Relaxed surfaces of OFPb2I (Cmme)

Miller indices refer to the conventional cell with roughly a = 13.4 Å, b = 5.8 Å, c = 6.0 Å. A slab's termination, or an adsorbate's site, needn't be the most stable one. Unless it was free, the lattice is the bulk crystal's, which may come from another functional.

A (100) slab (4 F, 4 I, 4 O and 8 Pb atoms), relaxed in r2SCAN+rVV10:
20
Lattice="5.9405 0 0 0 5.9507 0 0 0 27.8401" pbc="T T F"
I 4.455 1.294 7.431
Pb 4.455 4.7 9.328
Pb 1.485 1.363 9.37
F 0.071 2.935 10.627
F 2.899 2.935 10.627
O 0.022 5.908 10.58
O 2.949 5.908 10.58
Pb 4.455 1.295 11.805
Pb 1.485 4.621 11.86
I 1.485 1.459 13.924
I 4.455 4.491 13.916
Pb 4.455 1.329 15.98
Pb 1.485 4.656 16.035
F 3.041 3.016 17.213
F 5.869 3.016 17.213
O 2.992 0.043 17.26
O 5.919 0.043 17.26
Pb 1.485 1.251 18.512
Pb 4.455 4.588 18.47
I 1.485 4.657 20.409

A (201) slab (6 F, 6 I, 6 O and 12 Pb atoms), relaxed in r2SCAN+rVV10:
30
Lattice="5.9405 0 0 -2.9703 8.9686 0 0 0 27.7764" pbc="T T F"
F 1.157 1.066 7.348
Pb 4.6 1.536 7.838
I -1.432 4.536 8.159
Pb -1.472 8.766 9.172
O 3.008 1.421 9.591
O -0.028 1.421 9.683
Pb 1.514 3.251 9.711
I 1.499 6.883 10.501
Pb 4.431 1.318 11.425
F 0.032 3.402 11.73
F 2.945 3.395 11.709
Pb -1.475 5.433 12.076
I -1.495 8.798 12.715
Pb 1.478 3.596 13.795
O -0.001 5.388 13.894
O 2.971 5.385 13.882
Pb 1.492 7.177 13.981
I 4.466 1.975 15.062
Pb -1.496 5.34 15.701
F 2.939 7.371 16.047
F 0.025 7.378 16.068
Pb 1.51 0.487 16.351
I 1.472 3.89 17.276
O 0.028 0.383 18.093
Pb 1.456 7.522 18.065
O 2.933 0.384 18.185
Pb 4.442 2.007 18.604
I -1.539 6.237 19.618
Pb 1.341 0.268 19.938
F 4.784 0.739 20.428

A (311) slab (8 F, 8 I, 8 O and 16 Pb atoms), relaxed in r2SCAN+rVV10:
40
Lattice="8.4084 0 0 -2.1128 9.2083 0 0 0 25.1424" pbc="T T F"
F 1.992 5.78 7.489
O 6.33 5.815 7.49
Pb 6.201 3.598 7.897
I 4.178 0.718 8.035
Pb 2.218 3.433 8.035
I 0.038 0.576 8.082
Pb 4.345 6.622 8.207
Pb -0.205 6.758 8.199
O 4.211 4.405 8.79
F -0.039 4.446 8.896
O 2.093 3.05 10.3
F 6.327 3.072 10.271
Pb 1.986 0.77 10.816
Pb 6.438 0.623 11.02
I 2.129 6.899 11.022
I 6.305 6.911 11.002
Pb 4.07 3.985 11.082
Pb 0.145 3.825 11.309
O 0.007 1.594 11.811
F 4.236 1.635 11.792
O 6.332 0.119 13.332
F 2.103 0.077 13.35
Pb 4.081 7.096 13.833
Pb -0.099 1.09 14.122
I 2.096 4.021 14.121
I 6.329 4.01 14.141
Pb 0.155 6.936 14.061
Pb 4.353 0.942 14.326
O 2.133 7.871 14.843
F 6.307 7.849 14.871
F 4.264 6.474 16.247
O 0.015 6.516 16.352
Pb 4.431 4.163 16.943
Pb -0.12 4.299 16.935
I 2.16 0.994 17.108
I 6.301 1.136 17.06
Pb 2.008 7.488 17.107
Pb 6.433 7.322 17.246
F 2.234 5.141 17.654
O 6.304 5.106 17.653

A (001) slab (6 F, 6 I, 6 O and 12 Pb atoms), relaxed in r2SCAN+rVV10:
30
Lattice="5.9405 0 0 -2.9703 6.71 0 0 0 32.2721" pbc="T T F"
F 0 3.355 7.585
I 1.485 0 8.768
Pb 4.593 2.101 8.958
Pb 1.348 4.609 8.958
O 2.97 3.355 10.172
O 0 3.355 10.324
Pb 1.542 2.091 11.532
Pb -1.542 4.619 11.532
I 4.455 0 11.68
F 0 3.355 13.216
F 2.97 3.355 13.161
I 1.485 0 14.691
Pb 4.474 2.111 14.834
Pb 1.467 4.599 14.834
O 0 3.355 16.15
O 2.97 3.355 16.122
Pb 1.504 2.111 17.438
Pb -1.504 4.599 17.438
I 4.455 0 17.581
F 0 3.355 19.111
F 2.97 3.355 19.056
I 1.485 0 20.592
Pb 4.512 2.091 20.74
Pb 1.429 4.619 20.74
O 2.97 3.355 21.948
O 0 3.355 22.1
Pb 1.623 2.101 23.314
Pb -1.623 4.609 23.314
I 4.455 0 23.505
F 2.97 3.355 24.687

A (100) slab (6 F, 6 I, 6 O and 12 Pb atoms), relaxed in r2SCAN+rVV10 with the first 12 atoms held:
30
Lattice="5.9405 0 0 0 5.9507 0 0 0 34.5501" pbc="T T F"
I 1.485 1.455 13.92
I 4.455 4.496 13.92
Pb 4.455 1.313 16.015
Pb 1.485 4.638 16.015
O 0 0 17.275
O 2.97 0 17.275
F 0 2.975 17.275
F 2.97 2.975 17.275
Pb 1.485 1.313 18.535
Pb 4.455 4.638 18.535
I 4.455 1.455 20.63
I 1.485 4.496 20.63
I 4.455 1.294 7.431
Pb 4.455 4.7 9.328
Pb 1.485 1.363 9.37
F 0.071 2.935 10.627
F 2.899 2.935 10.627
O 0.022 5.908 10.58
O 2.949 5.908 10.58
Pb 4.455 1.295 11.805
Pb 1.485 4.621 11.86
Pb 1.485 1.329 22.69
Pb 4.455 4.656 22.745
F 0.071 3.016 23.923
F 2.899 3.016 23.923
O 0.022 0.043 23.97
O 2.949 0.043 23.97
Pb 4.455 1.251 25.222
Pb 1.485 4.588 25.18
I 4.455 4.657 27.119
